Relaxed point defects in InYO3 (Ibca)

Each is one defect in a periodic cell, named by the atoms that it adds and removes. Nearby atoms may have rearranged, and its site needn't be the most stable one. Unless it was free, the lattice is the bulk crystal's, which may come from another functional.

One O vacancy (In16O47Y16, charge +2), relaxed in r2SCAN:
79
Lattice="-10.3799 0 0 0 -10.3953 0 0 0 10.4152" pbc="T T T"
O -6.456 -9.051 1.023
O -8.925 -3.888 1.018
O -1.471 -1.329 1.048
O -3.774 -6.65 1.097
O -9.448 -6.657 1.299
O -4.218 -3.853 1.318
O -6.157 -1.407 1.263
O -1.218 -8.999 1.387
O -6.645 -6.126 1.482
O -1.382 -4.233 1.481
O -9.006 -0.957 1.476
Y -10.359 -2.633 2.268
Y -5.357 -7.575 2.375
In -8.185 -5.18 2.625
In -2.93 -5.196 2.627
In -7.406 -0.001 2.593
In -2.031 -0.09 2.732
Y -0.007 -7.786 2.941
Y -5.189 -2.603 2.89
O -3.784 -0.859 3.586
O -8.987 -9.413 3.696
O -1.377 -6.187 3.729
O -6.558 -4.217 3.695
O -6.144 -8.964 3.881
O -4.202 -6.578 3.92
O -9.408 -3.79 3.88
O -0.891 -1.468 3.932
O -1.412 -9.087 4.245
O -8.922 -6.533 4.176
O -3.73 -3.829 4.164
O -6.607 -1.317 4.158
In -5.19 -10.377 5.22
Y -7.782 -8.153 5.221
Y -2.584 -7.44 5.238
In -10.374 -5.196 5.214
In -5.176 -5.169 5.224
Y -7.773 -2.95 5.193
Y -2.586 -2.241 5.209
In -10.332 -0.01 5.243
O -6.634 -6.526 6.236
O -1.47 -3.863 6.216
O -8.902 -1.328 6.232
O -3.721 -9.073 6.283
O -9.393 -8.974 6.544
O -0.962 -6.603 6.54
O -6.164 -3.785 6.515
O -4.216 -1.419 6.498
O -6.563 -9.41 6.72
O -3.809 -6.176 6.711
O -8.997 -4.222 6.685
O -1.37 -0.979 6.705
Y -5.192 -7.788 7.497
Y -10.375 -2.609 7.477
In -7.435 -5.201 7.796
In -2.236 -5.173 7.783
In -8.174 -0.003 7.795
In -2.928 -0.015 7.814
Y -10.354 -7.786 8.118
Y -5.183 -2.641 8.097
O -6.627 -1.049 8.83
O -1.37 -9.395 8.934
O -8.989 -6.188 8.927
O -3.807 -4.232 8.926
O -6.155 -6.624 9.109
O -0.972 -3.784 9.088
O -9.443 -1.418 9.092
O -4.224 -8.982 9.203
O -8.922 -9.092 9.432
O -1.459 -6.503 9.365
O -6.652 -3.885 9.371
O -3.757 -1.314 9.389
In -5.364 -0.06 10.208
Y -2.555 -8.041 10.323
Y -7.794 -7.447 10.398
In -10.367 -5.192 10.4
In -5.201 -5.196 10.388
Y -2.601 -2.972 10.411
Y -7.821 -2.275 10.385
In -0.034 -0.011 10.41

One O vacancy (In16O47Y16, charge +1, atomic moments summing to 0.5 μB), loosely relaxed in r2SCAN:
79
Lattice="-10.3799 0 0 0 -10.3953 0 0 0 10.4152" pbc="T T T"
Y -2.594 -2.964 0
O -6.535 -9.066 1.028
O -8.925 -3.878 1.026
O -1.456 -1.319 1.013
O -3.746 -6.605 1.064
O -1.046 -8.974 1.331
O -9.422 -6.631 1.314
O -4.218 -3.828 1.322
O -6.16 -1.424 1.294
O -6.598 -6.16 1.503
O -1.38 -4.223 1.487
O -8.995 -0.966 1.477
Y -5.274 -7.679 2.331
Y -10.379 -2.594 2.271
In -2.211 -10.393 2.628
In -8.169 -5.183 2.618
In -2.938 -5.197 2.618
In -7.416 -0.005 2.6
Y 0 -7.791 2.94
Y -5.198 -2.61 2.914
O -8.987 -9.411 3.704
O -1.38 -6.18 3.724
O -6.569 -4.223 3.714
O -3.831 -0.937 3.675
O -6.15 -8.968 3.883
O -4.218 -6.593 3.906
O -9.421 -3.775 3.882
O -0.972 -1.404 3.869
O -1.429 -9.07 4.213
O -8.92 -6.521 4.184
O -3.733 -3.856 4.175
O -6.643 -1.324 4.169
In -5.194 -10.392 5.216
Y -7.783 -8.151 5.215
Y -2.592 -7.446 5.218
In -5.184 -5.184 5.223
In -0.004 -5.193 5.209
Y -7.786 -2.957 5.201
Y -2.593 -2.233 5.196
In -10.363 -0.004 5.207
O -6.642 -6.527 6.245
O -1.472 -3.867 6.221
O -8.919 -1.325 6.223
O -3.726 -9.075 6.268
O -9.4 -8.98 6.533
O -0.97 -6.608 6.537
O -6.166 -3.785 6.526
O -4.218 -1.423 6.517
O -6.563 -9.416 6.709
O -3.812 -6.181 6.709
O -9.004 -4.222 6.694
O -1.372 -0.98 6.69
Y -5.19 -7.796 7.498
Y -0.003 -2.604 7.476
In -7.435 -5.201 7.805
In -2.238 -5.187 7.795
In -8.154 -0.007 7.796
In -2.93 -0.01 7.807
Y -10.36 -7.792 8.12
Y -5.184 -2.625 8.115
O -1.366 -9.403 8.918
O -8.995 -6.184 8.931
O -3.809 -4.232 8.928
O -6.586 -1.008 8.884
O -6.158 -6.624 9.109
O -0.971 -3.788 9.088
O -9.417 -1.42 9.081
O -4.208 -8.975 9.169
O -8.907 -9.082 9.404
O -1.464 -6.521 9.384
O -6.652 -3.884 9.38
O -3.731 -1.325 9.373
In -5.267 -0.047 10.311
Y -2.549 -8.099 10.373
Y -7.791 -7.446 10.41
In -10.372 -5.193 10.412
In -5.194 -5.201 10.401
Y -7.804 -2.262 10.397
In -0.006 -0.006 10.404

One Y vacancy (In16O48Y15, charge -3), loosely relaxed in r2SCAN:
79
Lattice="-10.3799 0 0 0 -10.3953 0 0 0 10.4152" pbc="T T T"
In -10.377 -10.367 0.035
Y -7.839 -7.433 0.049
In -0.006 -5.227 0.036
Y -2.543 -8.16 0.05
O -6.662 -9.086 1.023
O -3.72 -6.507 1.021
O -8.907 -3.837 1.016
O -1.475 -1.36 1.015
O -1.021 -9.052 1.278
O -9.361 -6.541 1.278
O -4.223 -3.777 1.305
O -6.159 -1.421 1.304
O -3.841 -9.417 1.489
O -6.542 -6.174 1.488
O -1.391 -4.2 1.46
O -8.992 -0.998 1.459
Y -5.191 -7.796 2.266
Y -0.002 -2.598 2.254
In -2.162 -10.318 2.612
In -8.22 -5.274 2.612
In -2.944 -5.182 2.609
In -7.437 -0.017 2.608
Y -5.191 -2.599 2.927
O -6.58 -4.219 3.682
O -3.802 -0.978 3.682
O -8.875 -9.675 3.875
O -6.142 -8.961 3.869
O -4.24 -6.63 3.868
O -1.505 -5.921 3.873
O -9.408 -3.715 3.873
O -0.975 -1.482 3.872
O -3.782 -3.847 4.193
O -6.6 -1.351 4.194
O -1.599 -9.226 4.335
O -8.784 -6.366 4.335
Y -7.896 -8.157 5.119
Y -2.486 -7.435 5.118
In -5.176 -10.366 5.181
In -0.007 -10.379 5.157
In -10.376 -5.213 5.156
In -5.206 -5.227 5.181
Y -7.793 -2.965 5.184
Y -2.589 -2.233 5.183
O -3.755 -9.053 6.244
O -6.628 -6.54 6.243
O -1.465 -3.853 6.255
O -8.917 -1.345 6.255
O -6.155 -3.789 6.518
O -4.227 -1.409 6.518
O -9.432 -8.981 6.559
O -0.95 -6.613 6.559
O -6.587 -9.409 6.672
O -3.796 -6.183 6.671
O -8.996 -4.198 6.707
O -1.386 -1 6.707
Y -5.191 -7.796 7.455
Y -0.001 -2.599 7.479
In -8.151 -10.381 7.785
In -2.952 -10.372 7.786
In -7.43 -5.221 7.786
In -2.231 -5.212 7.784
Y -0.001 -7.797 8.143
Y -5.191 -2.599 8.117
O -1.39 -9.404 8.885
O -8.993 -6.189 8.884
O -3.815 -4.22 8.904
O -6.566 -0.978 8.903
O -4.217 -8.968 9.098
O -6.165 -6.623 9.097
O -0.955 -3.795 9.095
O -9.427 -1.403 9.095
O -8.908 -9.079 9.383
O -1.474 -6.514 9.382
O -6.648 -3.873 9.369
O -3.734 -1.325 9.369
In -5.186 -10.38 10.41
In -5.197 -5.213 10.41
Y -2.587 -2.962 10.4
Y -7.795 -2.235 10.399

One Y vacancy (In16O48Y15, charge -2, atomic moments summing to 0.9 μB), loosely relaxed in r2SCAN:
79
Lattice="-10.3799 0 0 0 -10.3953 0 0 0 10.4152" pbc="T T T"
In -10.358 -10.383 0.022
Y -2.556 -8.148 0.041
Y -7.828 -7.444 0.039
In -0.022 -5.21 0.021
O -6.655 -9.086 1.018
O -3.73 -6.507 1.017
O -8.911 -3.86 1.018
O -1.471 -1.341 1.014
O -1.002 -9.06 1.289
O -9.386 -6.539 1.288
O -4.228 -3.778 1.303
O -6.155 -1.42 1.303
O -3.826 -9.414 1.486
O -6.561 -6.177 1.486
O -1.394 -4.192 1.463
O -8.989 -1.007 1.463
Y -5.193 -7.795 2.269
Y -0.001 -2.599 2.264
In -2.182 -10.343 2.612
In -8.207 -5.258 2.619
In -2.954 -5.177 2.597
In -7.428 -0.021 2.598
Y -5.192 -2.599 2.925
O -6.579 -4.221 3.686
O -3.802 -0.975 3.688
O -8.887 -9.674 3.866
O -6.15 -8.966 3.867
O -4.23 -6.625 3.864
O -1.492 -5.919 3.864
O -9.404 -3.722 3.876
O -0.981 -1.47 3.874
O -3.775 -3.851 4.188
O -6.605 -1.347 4.189
O -1.568 -9.197 4.302
O -8.807 -6.389 4.316
Y -7.887 -8.169 5.132
Y -2.497 -7.418 5.132
In -5.179 -10.369 5.184
In -10.373 -5.199 5.179
In -5.206 -5.224 5.182
Y -7.786 -2.961 5.191
Y -2.596 -2.238 5.192
In -0.002 -0.001 5.175
O -3.733 -9.054 6.228
O -6.642 -6.539 6.232
O -1.467 -3.853 6.256
O -8.913 -1.345 6.256
O -6.155 -3.792 6.52
O -4.226 -1.405 6.521
O -9.431 -8.987 6.56
O -0.952 -6.608 6.56
O -6.581 -9.41 6.672
O -3.799 -6.182 6.67
O -8.998 -4.203 6.707
O -1.382 -0.99 6.702
Y -5.19 -7.796 7.452
Y -0.001 -2.597 7.482
In -8.144 -10.386 7.79
In -2.948 -10.372 7.791
In -7.433 -5.222 7.789
In -2.237 -5.207 7.789
Y -0.002 -7.797 8.141
Y -5.192 -2.599 8.116
O -1.383 -9.409 8.911
O -8.999 -6.186 8.907
O -3.817 -4.22 8.907
O -6.566 -0.98 8.908
O -4.211 -8.963 9.092
O -6.171 -6.631 9.092
O -0.965 -3.785 9.093
O -9.416 -1.413 9.094
O -8.907 -9.079 9.385
O -1.476 -6.514 9.384
O -6.651 -3.879 9.368
O -3.731 -1.319 9.368
In -5.182 -10.381 10.404
In -5.202 -5.211 10.405
Y -2.596 -2.955 10.398
Y -7.787 -2.245 10.399

One In vacancy (In15O48Y16, charge -3), loosely relaxed in r2SCAN:
79
Lattice="-10.3799 0 0 0 -10.3953 0 0 0 10.4152" pbc="T T T"
Y -2.59 -2.953 0.021
Y -7.823 -2.202 0.043
O -3.743 -6.539 1
O -8.944 -3.912 1
O -6.69 -9.067 1.055
O -9.395 -6.648 1.327
O -4.224 -3.819 1.336
O -1.769 -1.512 1.33
O -6.056 -1.416 1.321
O -3.886 -9.42 1.471
O -1.192 -8.828 1.457
O -6.556 -6.162 1.494
O -1.372 -4.31 1.467
O -8.809 -1.25 1.78
Y -5.193 -7.803 2.254
Y -0.047 -2.552 2.263
In -2.258 -10.345 2.595
In -8.162 -5.195 2.578
In -2.941 -5.237 2.583
In -7.406 -0.012 2.628
Y -0.024 -7.825 2.906
Y -5.146 -2.583 2.924
O -8.994 -9.393 3.697
O -1.387 -6.186 3.745
O -6.558 -4.216 3.697
O -3.804 -0.955 3.76
O -6.159 -8.97 3.88
O -4.217 -6.63 3.891
O -9.435 -3.799 3.867
O -0.941 -1.432 3.958
O -8.907 -6.505 4.179
O -3.713 -3.888 4.182
O -6.595 -1.34 4.205
O -1.472 -9.081 4.256
Y -7.806 -8.158 5.196
In -10.378 -5.198 5.206
In -5.189 -5.199 5.206
Y -7.802 -2.955 5.161
Y -2.573 -2.239 5.215
In -5.189 -0.001 5.205
In 0.001 -0.001 5.206
Y -2.575 -7.441 5.251
O -3.783 -9.056 6.205
O -6.666 -6.509 6.229
O -1.471 -3.891 6.232
O -8.906 -1.315 6.155
O -9.438 -8.965 6.452
O -0.942 -6.596 6.545
O -6.161 -3.767 6.52
O -4.22 -1.427 6.531
O -6.575 -9.442 6.65
O -3.82 -6.182 6.714
O -8.99 -4.21 6.667
O -1.385 -1.003 6.714
Y -5.233 -7.814 7.486
Y -10.354 -2.571 7.504
In -2.973 -10.384 7.782
In -7.437 -5.161 7.828
In -2.215 -5.202 7.833
In -8.119 -0.052 7.816
Y -10.33 -7.845 8.148
Y -5.184 -2.595 8.157
O -1.569 -9.145 8.63
O -9.006 -6.086 8.946
O -3.821 -4.236 8.917
O -6.492 -0.978 8.939
O -9.186 -1.568 8.953
O -4.322 -8.982 9.089
O -8.606 -8.883 9.078
O -6.153 -6.578 9.075
O -0.981 -3.748 9.084
O -1.433 -6.485 9.412
O -6.634 -3.858 9.411
O -3.688 -1.33 9.356
Y -2.554 -8.195 10.367
Y -7.786 -7.444 10.39
In -10.379 -5.198 10.413
In -5.188 -5.199 10.413
In -5.189 -0.001 10.413

One In vacancy (In15O48Y16, charge -2, atomic moments summing to 0.9 μB), loosely relaxed in r2SCAN:
79
Lattice="-10.3799 0 0 0 -10.3953 0 0 0 10.4152" pbc="T T T"
Y -2.594 -2.96 0.015
Y -7.812 -2.222 0.032
O -6.684 -9.068 1.047
O -3.743 -6.535 1.007
O -8.946 -3.911 1
O -9.406 -6.654 1.323
O -4.227 -3.814 1.332
O -1.755 -1.506 1.325
O -6.076 -1.411 1.32
O -3.883 -9.42 1.472
O -1.203 -8.845 1.462
O -6.562 -6.162 1.493
O -1.375 -4.298 1.469
O -8.807 -1.241 1.764
Y -5.197 -7.791 2.263
Y -0.047 -2.564 2.272
In -7.397 -10.394 2.634
In -2.268 -10.356 2.612
In -8.162 -5.195 2.584
In -2.943 -5.23 2.591
Y -0.021 -7.819 2.918
Y -5.152 -2.59 2.928
O -8.994 -9.398 3.696
O -1.386 -6.184 3.742
O -6.561 -4.217 3.698
O -3.808 -0.958 3.759
O -6.157 -8.966 3.881
O -4.216 -6.627 3.891
O -9.433 -3.798 3.868
O -0.941 -1.433 3.956
O -1.473 -9.083 4.246
O -8.908 -6.507 4.177
O -3.716 -3.887 4.181
O -6.602 -1.336 4.2
Y -7.802 -8.153 5.198
Y -2.579 -7.439 5.245
In -5.189 -5.199 5.206
In 0.001 -5.198 5.205
Y -7.798 -2.957 5.166
Y -2.576 -2.244 5.214
In -5.189 -0.001 5.205
In 0.001 -0.001 5.205
O -3.776 -9.06 6.211
O -6.662 -6.511 6.23
O -1.47 -3.889 6.234
O -8.905 -1.314 6.165
O -9.437 -8.963 6.456
O -0.944 -6.598 6.544
O -6.161 -3.77 6.52
O -4.221 -1.43 6.53
O -6.569 -9.439 6.652
O -3.817 -6.181 6.713
O -8.992 -4.212 6.67
O -1.384 -0.999 6.715
Y -5.227 -7.807 7.483
Y -10.357 -2.578 7.493
In -7.434 -5.167 7.82
In -2.215 -5.201 7.827
In -8.109 -0.041 7.799
In -2.981 -0.003 7.776
Y -10.331 -7.832 8.139
Y -5.181 -2.606 8.149
O -1.571 -9.155 8.647
O -9.003 -6.099 8.942
O -3.815 -4.235 8.918
O -9.175 -1.552 8.949
O -6.494 -0.976 8.939
O -4.301 -8.986 9.09
O -8.621 -8.891 9.085
O -6.15 -6.582 9.079
O -0.971 -3.743 9.088
O -1.432 -6.486 9.41
O -6.635 -3.862 9.404
O -3.693 -1.329 9.363
Y -2.565 -8.174 10.379
Y -7.783 -7.436 10.396
In -5.188 -5.198 10.413
In 0.001 -5.198 10.413
In -5.188 -0.001 10.413

One interstitial O atom (In16O49Y16, charge -2), loosely relaxed in r2SCAN:
81
Lattice="-10.3799 0 0 0 -10.3953 0 0 0 10.4152" pbc="T T T"
Y -7.803 -7.458 0.049
In -0.024 -5.22 0.01
Y -2.623 -2.969 0.008
Y -7.787 -2.274 0.02
Y -2.553 -8.166 0.175
O -3.862 -6.467 0.818
O -6.63 -9.08 1.014
O -8.935 -3.899 1.028
O -1.484 -1.363 1.051
O -3.862 -9.649 1.341
O -0.778 -9.092 1.303
O -9.45 -6.621 1.349
O -4.251 -3.775 1.311
O -6.18 -1.446 1.306
O -6.588 -6.199 1.513
O -1.415 -4.268 1.474
O -8.989 -1.047 1.513
Y -5.012 -7.853 2.265
Y -0.042 -2.625 2.287
In -7.426 -10.375 2.582
In -2.228 -10.249 2.648
O -2.612 -7.819 2.621
In -2.972 -5.333 2.564
In -8.148 -5.218 2.624
Y -0.177 -7.747 2.946
Y -5.155 -2.569 2.921
O -8.983 -9.394 3.693
O -6.587 -4.149 3.692
O -3.782 -0.926 3.734
O -6.123 -8.972 3.861
O -4.418 -6.49 3.899
O -1.336 -5.952 3.853
O -9.398 -3.753 3.901
O -0.945 -1.421 3.898
O -8.946 -6.514 4.193
O -3.713 -3.828 4.158
O -6.643 -1.298 4.18
O -1.319 -9.125 4.4
Y -2.646 -7.435 5.025
In -5.174 -10.376 5.199
Y -7.771 -8.134 5.16
In -5.215 -5.124 5.216
Y -7.789 -2.926 5.187
Y -2.572 -2.225 5.199
In -10.305 -0.017 5.234
In -10.375 -5.177 5.269
O -3.725 -9.05 6.204
O -6.68 -6.498 6.238
O -1.478 -3.849 6.294
O -8.896 -1.318 6.267
O -1.004 -6.641 6.549
O -6.192 -3.754 6.525
O -4.219 -1.413 6.515
O -9.336 -8.96 6.556
O -3.82 -6.162 6.65
O -6.538 -9.402 6.687
O -9.005 -4.202 6.711
O -1.363 -0.985 6.737
Y -5.163 -7.767 7.478
Y -0.015 -2.6 7.512
In -8.108 -10.366 7.814
In -2.938 -10.352 7.808
In -7.468 -5.227 7.81
In -2.258 -5.242 7.811
Y -0.032 -7.825 8.143
Y -5.18 -2.601 8.111
O -9.037 -6.191 8.938
O -3.831 -4.216 8.888
O -6.571 -0.998 8.91
O -1.376 -9.431 8.969
O -4.191 -8.951 9.069
O -6.235 -6.634 9.068
O -0.976 -3.786 9.109
O -9.384 -1.444 9.098
O -3.718 -1.35 9.326
O -8.896 -9.094 9.385
O -1.472 -6.545 9.415
O -6.678 -3.882 9.357
In -5.204 -0.023 10.348
In -5.265 -5.185 10.393
In -10.36 -0.071 10.408

One interstitial O atom (In16O49Y16, charge -1, atomic moments summing to 0.9 μB), relaxed in r2SCAN:
81
Lattice="-10.3799 0 0 0 -10.3953 0 0 0 10.4152" pbc="T T T"
Y -7.802 -7.454 0.036
In -0.015 -5.214 0.002
Y -7.776 -2.256 0.02
Y -2.545 -8.136 0.116
O -3.838 -6.436 0.849
O -6.606 -9.064 1.019
O -8.924 -3.899 1.022
O -1.467 -1.375 1.037
O -0.827 -9.102 1.308
O -9.455 -6.632 1.34
O -4.26 -3.743 1.306
O -6.156 -1.409 1.315
O -3.794 -9.547 1.433
O -6.591 -6.19 1.509
O -1.412 -4.253 1.473
O -8.983 -1.031 1.51
Y -5.066 -7.797 2.27
Y -0.018 -2.634 2.273
In -7.419 -10.37 2.588
In -2.176 -10.374 2.646
O -2.618 -7.816 2.607
In -8.155 -5.223 2.62
In -3.018 -5.215 2.564
Y -0.127 -7.798 2.939
Y -5.176 -2.562 2.935
O -8.983 -9.403 3.698
O -6.592 -4.166 3.696
O -3.782 -0.943 3.735
O -1.404 -6.056 3.768
O -6.119 -8.96 3.868
O -4.366 -6.485 3.898
O -9.421 -3.79 3.892
O -0.935 -1.453 3.902
O -8.969 -6.53 4.188
O -3.728 -3.819 4.17
O -6.651 -1.299 4.186
O -1.35 -9.155 4.362
Y -2.652 -7.46 5.091
In -5.181 -10.38 5.207
Y -7.773 -8.139 5.172
In -0.015 -5.202 5.236
In -5.216 -5.135 5.225
Y -7.8 -2.944 5.187
Y -2.577 -2.229 5.216
In -10.314 -0.026 5.241
O -3.731 -9.06 6.233
O -6.673 -6.502 6.235
O -1.47 -3.875 6.258
O -8.898 -1.328 6.264
O -1.007 -6.653 6.515
O -6.191 -3.752 6.527
O -4.218 -1.407 6.527
O -9.348 -8.972 6.55
O -6.545 -9.403 6.691
O -3.823 -6.176 6.666
O -9.013 -4.224 6.692
O -1.365 -0.997 6.743
Y -5.178 -7.776 7.494
Y -0.004 -2.616 7.504
In -8.11 -10.377 7.816
In -2.936 -10.363 7.82
In -7.465 -5.216 7.806
In -2.259 -5.231 7.802
Y -0.017 -7.817 8.128
Y -5.191 -2.584 8.118
O -9.029 -6.19 8.932
O -3.83 -4.202 8.881
O -6.564 -0.977 8.928
O -1.372 -9.418 8.956
O -4.189 -8.942 9.107
O -6.226 -6.621 9.073
O -0.977 -3.791 9.097
O -9.385 -1.446 9.095
O -8.901 -9.091 9.388
O -1.465 -6.534 9.391
O -6.677 -3.871 9.359
O -3.726 -1.323 9.364
In -5.185 -10.394 10.382
In -5.259 -5.172 10.383
Y -2.617 -2.967 10.407
In -10.358 -0.061 10.398

One interstitial Y atom (In16O48Y17, charge +3), loosely relaxed in r2SCAN:
81
Lattice="-10.3799 0 0 0 -10.3953 0 0 0 10.4152" pbc="T T T"
Y -2.601 -8.121 0.069
O -1.368 -1.356 0.902
O -8.879 -3.861 0.969
O -6.654 -9.032 1.055
O -3.767 -6.494 1.065
O -0.929 -8.986 1.314
O -9.426 -6.61 1.321
O -4.188 -3.778 1.267
O -6.122 -1.398 1.272
O -6.586 -6.099 1.414
O -1.354 -4.201 1.434
O -8.99 -0.964 1.435
O -3.797 -9.335 1.797
Y -5.281 -7.659 2.234
Y -10.326 -2.618 2.218
In -2.019 -0.094 2.421
In -7.475 -10.383 2.543
In -8.164 -5.214 2.54
In -2.89 -5.185 2.538
Y -0.016 -7.773 2.912
Y -5.182 -2.675 2.853
O -3.607 -1.183 3.467
O -9.032 -9.391 3.739
O -1.357 -6.137 3.7
O -6.53 -4.34 3.675
O -9.432 -3.836 3.806
O -0.868 -1.414 3.875
O -6.163 -9.166 4.033
O -4.246 -6.918 4.017
O -6.798 -1.493 3.989
O -3.713 -3.988 4.145
O -1.705 -9.089 4.159
O -8.924 -6.512 4.171
Y -4.03 -9.649 4.361
Y -7.803 -3.175 5.112
Y -2.581 -2.3 5.147
In -0.013 -10.36 5.191
Y -7.838 -8.071 5.245
In -10.356 -5.159 5.189
In -5.165 -5.243 5.191
Y -2.452 -7.202 5.326
In -6.386 -0.544 5.762
O -6.634 -6.479 6.238
O -1.434 -3.839 6.199
O -8.521 -1.252 6.228
O -4.405 -1.171 6.254
O -3.529 -8.889 6.369
O -9.489 -8.979 6.543
O -6.104 -3.712 6.451
O -0.851 -6.488 6.602
O -1.383 -0.983 6.641
O -3.778 -6.067 6.721
O -8.994 -4.204 6.685
O -6.692 -9.248 6.883
Y -5.128 -7.717 7.522
Y -10.335 -2.583 7.457
In -2.905 -10.326 7.83
In -7.411 -5.163 7.81
In -2.196 -5.126 7.844
In -8.248 -10.304 7.975
Y -5.159 -2.582 8.085
Y -0.027 -7.748 8.187
O -6.547 -0.946 8.839
O -8.989 -6.141 8.916
O -3.794 -4.162 8.89
O -1.382 -9.381 8.963
O -0.925 -3.739 9.039
O -6.139 -6.558 9.081
O -9.41 -1.386 9.054
O -4.234 -8.931 9.191
O -6.604 -3.818 9.317
O -3.706 -1.283 9.298
O -1.492 -6.493 9.431
O -8.961 -9.005 9.459
In -10.36 -10.377 10.382
In -5.207 -10.374 10.4
Y -7.782 -7.382 10.389
In -10.361 -5.171 10.387
In -5.173 -5.145 10.363
Y -2.578 -2.939 10.364
Y -7.752 -2.23 10.365

One interstitial Y atom (In16O48Y17, charge +2, atomic moments summing to 0.8 μB), loosely relaxed in r2SCAN:
81
Lattice="-10.3799 0 0 0 -10.3953 0 0 0 10.4152" pbc="T T T"
Y -2.593 -8.128 0.039
O -1.371 -1.353 0.913
O -6.653 -9.031 0.991
O -3.738 -6.485 1.036
O -8.879 -3.855 0.968
O -0.938 -8.979 1.303
O -9.431 -6.612 1.321
O -4.199 -3.776 1.295
O -6.135 -1.393 1.277
O -6.608 -6.078 1.401
O -8.983 -0.95 1.434
O -1.348 -4.207 1.464
O -3.824 -9.357 1.735
Y -5.294 -7.633 2.172
Y -10.317 -2.604 2.216
In -2.049 -0.087 2.433
In -7.462 -10.36 2.554
In -8.171 -5.2 2.556
In -2.902 -5.19 2.561
Y -0.029 -7.774 2.913
Y -5.205 -2.646 2.876
O -3.647 -1.152 3.511
O -9.058 -9.384 3.721
O -1.354 -6.135 3.715
O -6.548 -4.303 3.682
O -6.194 -8.956 3.841
O -9.429 -3.814 3.815
O -0.887 -1.405 3.845
O -4.22 -6.863 3.958
O -6.756 -1.4 4.032
O -1.765 -9.081 4.128
O -8.925 -6.511 4.164
O -3.718 -3.964 4.15
Y -4.16 -9.625 4.323
Y -7.815 -3.095 5.119
Y -7.802 -8.096 5.21
In -10.341 -5.167 5.195
In -5.172 -5.225 5.186
Y -2.547 -2.299 5.154
In -10.362 -0.001 5.194
Y -2.465 -7.229 5.314
In -6.219 -0.719 6.039
O -6.627 -6.473 6.222
O -1.422 -3.854 6.209
O -8.742 -1.281 6.214
O -3.597 -8.92 6.321
O -9.483 -8.953 6.519
O -6.112 -3.703 6.468
O -4.149 -1.332 6.463
O -0.867 -6.506 6.591
O -1.338 -0.976 6.645
O -3.778 -6.075 6.713
O -8.983 -4.206 6.674
O -6.691 -9.214 6.861
Y -5.139 -7.722 7.518
Y -10.337 -2.581 7.461
In -2.905 -10.375 7.817
In -7.412 -5.167 7.795
In -2.184 -5.139 7.838
In -8.272 -10.301 7.917
Y -5.107 -2.646 8.148
Y -0.018 -7.756 8.167
O -6.537 -0.95 8.798
O -1.381 -9.394 8.941
O -8.995 -6.136 8.906
O -3.768 -4.215 8.934
O -4.206 -8.947 9.149
O -6.14 -6.565 9.086
O -0.927 -3.748 9.061
O -9.404 -1.388 9.067
O -6.612 -3.834 9.338
O -8.966 -9.01 9.437
O -1.477 -6.504 9.419
O -3.71 -1.303 9.383
In -10.359 -10.376 10.382
In -5.188 -10.372 10.403
Y -7.796 -7.386 10.371
In -10.361 -5.175 10.393
In -5.177 -5.15 10.38
Y -2.567 -2.957 10.398
Y -7.751 -2.219 10.364

One interstitial In atom (In17O48Y16, charge +3), loosely relaxed in r2SCAN:
81
Lattice="-10.3799 0 0 0 -10.3953 0 0 0 10.4152" pbc="T T T"
Y -2.588 -8.131 0.025
O -1.354 -1.383 0.886
O -6.636 -9.028 1.033
O -3.774 -6.491 1.024
O -8.905 -3.869 0.994
O -0.918 -9.001 1.289
O -9.435 -6.611 1.327
O -4.216 -3.777 1.315
O -6.142 -1.382 1.325
O -6.645 -6.057 1.399
O -1.368 -4.224 1.478
O -8.988 -0.967 1.474
O -3.767 -9.304 1.748
Y -5.348 -7.573 2.145
Y -10.327 -2.637 2.235
In -1.987 -0.14 2.407
In -7.443 -10.393 2.573
In -8.176 -5.175 2.588
In -2.913 -5.196 2.571
Y -0.014 -7.767 2.91
Y -5.199 -2.634 2.901
O -3.726 -0.994 3.623
O -9.008 -9.387 3.715
O -1.369 -6.141 3.75
O -6.548 -4.272 3.709
O -0.918 -1.404 3.848
O -6.063 -9.074 3.944
O -4.178 -6.882 3.926
O -9.401 -3.782 3.862
In -3.908 -9.303 3.972
O -1.685 -9.054 4.112
O -8.93 -6.51 4.173
O -3.729 -3.949 4.162
O -6.696 -1.372 4.164
Y -7.836 -8.101 5.225
In -5.183 -5.217 5.208
In -10.339 -5.143 5.214
Y -7.798 -3.029 5.204
Y -2.583 -2.261 5.18
In -10.357 -0.021 5.202
Y -2.433 -7.23 5.364
In -5.699 -0.277 5.627
O -3.8 -9.071 6.123
O -6.632 -6.511 6.219
O -1.462 -3.852 6.214
O -8.866 -1.309 6.218
O -9.479 -8.957 6.499
O -6.134 -3.767 6.515
O -4.235 -1.422 6.525
O -0.855 -6.503 6.611
O -3.783 -6.139 6.724
O -8.996 -4.201 6.707
O -1.398 -0.964 6.651
O -6.685 -9.325 6.82
Y -5.18 -7.741 7.507
Y -10.377 -2.59 7.474
In -7.433 -5.183 7.807
In -2.936 -0.004 7.821
In -2.199 -5.143 7.854
In -8.226 -0.004 7.855
Y 0 -7.783 8.169
Y -5.183 -2.635 8.163
O -1.397 -9.4 8.92
O -9.004 -6.16 8.916
O -3.801 -4.212 8.92
O -6.565 -0.971 8.873
O -4.211 -8.971 9.11
O -6.154 -6.596 9.087
O -0.952 -3.769 9.079
O -9.404 -1.423 9.074
O -8.919 -9.055 9.384
O -1.479 -6.52 9.419
O -6.657 -3.858 9.365
O -3.735 -1.302 9.401
In -10.333 -10.389 10.36
In -5.234 -10.387 10.376
Y -7.826 -7.403 10.372
In -10.371 -5.184 10.397
In -5.198 -5.142 10.369
Y -2.592 -2.973 10.395
Y -7.775 -2.238 10.396
